Relaxed structures: Fm-3m NaCl(100) on P-3m1 Sm2O2S(01-11)

4 cells of NaCl(100) on 2 of Sm2O2S(01-11), with [011] along [2-1-10]; the film is strained by −0.9% and −4.2% in the plane and +1.2% along its normal. The learned potential PET-MAD placed the film on the substrate, for up to three pairs of terminations. DFT then relaxed up to 6 Å on each side of the interface, with the rest of the substrate held and the rest of the film rigid, and the same atoms of each slab alone.

The interface (28 Cl, 28 Na, 24 O, 12 S and 24 Sm atoms), relaxed in r2SCAN+rVV10:
116
Lattice="3.8919 0 0 0 15.0358 0 0 0 50.4" pbc="T T F"
O 0 3.267 7.679
O 1.946 10.785 7.679
Sm 1.944 2.297 8.22
S 1.947 7.441 8.22
Sm 3.89 9.815 8.22
S 0.002 14.959 8.22
Sm 3.891 5.283 8.611
Sm 1.945 12.801 8.611
O 1.946 4.319 9.286
O 0 11.837 9.286
O 1.948 1.729 10.378
O 0.002 9.246 10.378
Sm 0 0.71 11.027
Sm 1.946 8.228 11.027
S 3.89 6.01 11.258
S 1.944 13.528 11.258
Sm 1.947 3.784 11.426
Sm 0.002 11.302 11.426
O 0.002 2.792 12.081
O 1.948 10.31 12.081
O 0 0.251 13.231
O 1.946 7.769 13.231
Sm 0 6.726 13.965
Sm 1.946 14.244 13.965
S 1.946 4.533 14.122
S 0 12.051 14.122
Sm 0 2.341 14.28
Sm 1.946 9.858 14.28
O 1.946 1.298 15.013
O 0 8.816 15.013
O 0 6.258 16.244
O 1.946 13.775 16.244
Sm 1.946 5.215 16.978
Sm 0 12.733 16.978
S 0 3.022 17.135
S 1.946 10.54 17.135
Sm 1.946 0.83 17.292
Sm 0 8.347 17.292
O 1.946 7.305 18.026
O 0 14.823 18.026
O 1.978 4.755 19.245
O 3.859 12.273 19.245
Sm 0.031 3.71 19.957
Sm 1.914 11.228 19.957
S 1.949 1.516 20.143
S 3.888 9.034 20.143
Sm 1.987 6.84 20.319
Sm 3.85 14.358 20.319
O 0.05 5.793 21.024
O 1.895 13.311 21.024
O 0.075 3.201 22.188
O 1.869 10.719 22.188
Sm 1.978 2.214 22.947
Sm 3.858 9.732 22.947
S 3.787 0.016 23.216
S 2.049 7.534 23.216
Sm 0.151 5.279 23.271
Sm 1.793 12.797 23.271
O 2.117 4.255 23.894
O 3.719 11.773 23.893
Na 3.149 0.157 26.033
Cl 1.029 2.047 25.973
Na 2.684 7.675 26.033
Cl 0.911 9.564 25.973
Na 2.663 4.013 26.159
Cl 0.649 5.846 26.223
Na 3.17 11.531 26.159
Cl 1.293 13.364 26.223
Cl 2.963 0.218 28.905
Na 0.979 2.078 28.884
Cl 2.881 3.955 28.929
Cl 2.868 7.736 28.905
Na 0.961 9.596 28.885
Cl 2.95 11.473 28.929
Na 0.919 5.854 28.967
Na 1.02 13.372 28.967
Na 2.916 0.209 31.734
Cl 0.97 2.089 31.734
Na 2.916 3.968 31.734
Cl 0.97 5.848 31.734
Na 2.916 7.727 31.734
Cl 0.97 9.607 31.734
Na 2.916 11.486 31.734
Cl 0.97 13.366 31.734
Cl 2.916 0.209 34.542
Na 0.97 2.089 34.542
Cl 2.916 3.968 34.542
Na 0.97 5.848 34.542
Cl 2.916 7.727 34.542
Na 0.97 9.607 34.542
Cl 2.916 11.486 34.542
Na 0.97 13.366 34.542
Na 2.916 0.209 37.351
Cl 0.97 2.089 37.351
Na 2.916 3.968 37.351
Cl 0.97 5.848 37.351
Na 2.916 7.727 37.351
Cl 0.97 9.607 37.351
Na 2.916 11.486 37.351
Cl 0.97 13.366 37.351
Cl 2.92 0.211 40.145
Cl 2.92 3.97 40.145
Cl 2.92 7.729 40.145
Cl 2.92 11.488 40.145
Na 0.979 2.094 40.176
Na 0.979 5.853 40.176
Na 0.979 9.612 40.176
Na 0.979 13.371 40.176
Na 2.919 0.21 42.908
Na 2.919 3.969 42.908
Na 2.919 7.727 42.908
Na 2.919 11.486 42.908
Cl 0.973 2.088 43.024
Cl 0.973 5.847 43.024
Cl 0.973 9.606 43.024
Cl 0.973 13.365 43.024

The strained slab of Fm-3m NaCl(100) alone (28 Cl and 28 Na atoms), relaxed in r2SCAN+rVV10:
56
Lattice="3.8919 0 0 0 15.0358 0 0 0 30.24" pbc="T T F"
Cl 0.965 2.111 6.647
Cl 0.971 5.868 6.642
Cl 0.97 9.629 6.646
Cl 0.963 13.386 6.641
Na 2.912 0.234 6.76
Na 2.913 3.991 6.763
Na 2.914 7.752 6.759
Na 2.913 11.509 6.763
Cl 2.911 0.228 9.515
Na 0.966 2.107 9.478
Cl 2.912 3.987 9.516
Na 0.967 5.868 9.48
Cl 2.913 7.746 9.515
Na 0.965 9.625 9.478
Cl 2.91 11.505 9.516
Na 0.963 13.385 9.479
Na 2.911 0.23 12.309
Cl 0.965 2.109 12.309
Na 2.911 3.989 12.309
Cl 0.965 5.868 12.309
Na 2.911 7.747 12.309
Cl 0.965 9.627 12.309
Na 2.911 11.506 12.309
Cl 0.965 13.386 12.309
Cl 2.911 0.23 15.117
Na 0.965 2.109 15.117
Cl 2.911 3.989 15.117
Na 0.965 5.868 15.117
Cl 2.911 7.747 15.117
Na 0.965 9.627 15.117
Cl 2.911 11.506 15.117
Na 0.965 13.386 15.117
Na 2.911 0.23 17.926
Cl 0.965 2.109 17.926
Na 2.911 3.989 17.926
Cl 0.965 5.868 17.926
Na 2.911 7.747 17.926
Cl 0.965 9.627 17.926
Na 2.911 11.506 17.926
Cl 0.965 13.386 17.926
Cl 2.916 0.231 20.72
Cl 2.916 3.99 20.72
Cl 2.916 7.749 20.72
Cl 2.916 11.508 20.72
Na 0.974 2.114 20.751
Na 0.974 5.873 20.751
Na 0.974 9.632 20.751
Na 0.974 13.391 20.751
Na 2.914 0.23 23.483
Na 2.914 3.989 23.483
Na 2.914 7.748 23.483
Na 2.914 11.507 23.483
Cl 0.968 2.108 23.599
Cl 0.968 5.867 23.599
Cl 0.968 9.626 23.599
Cl 0.968 13.385 23.599
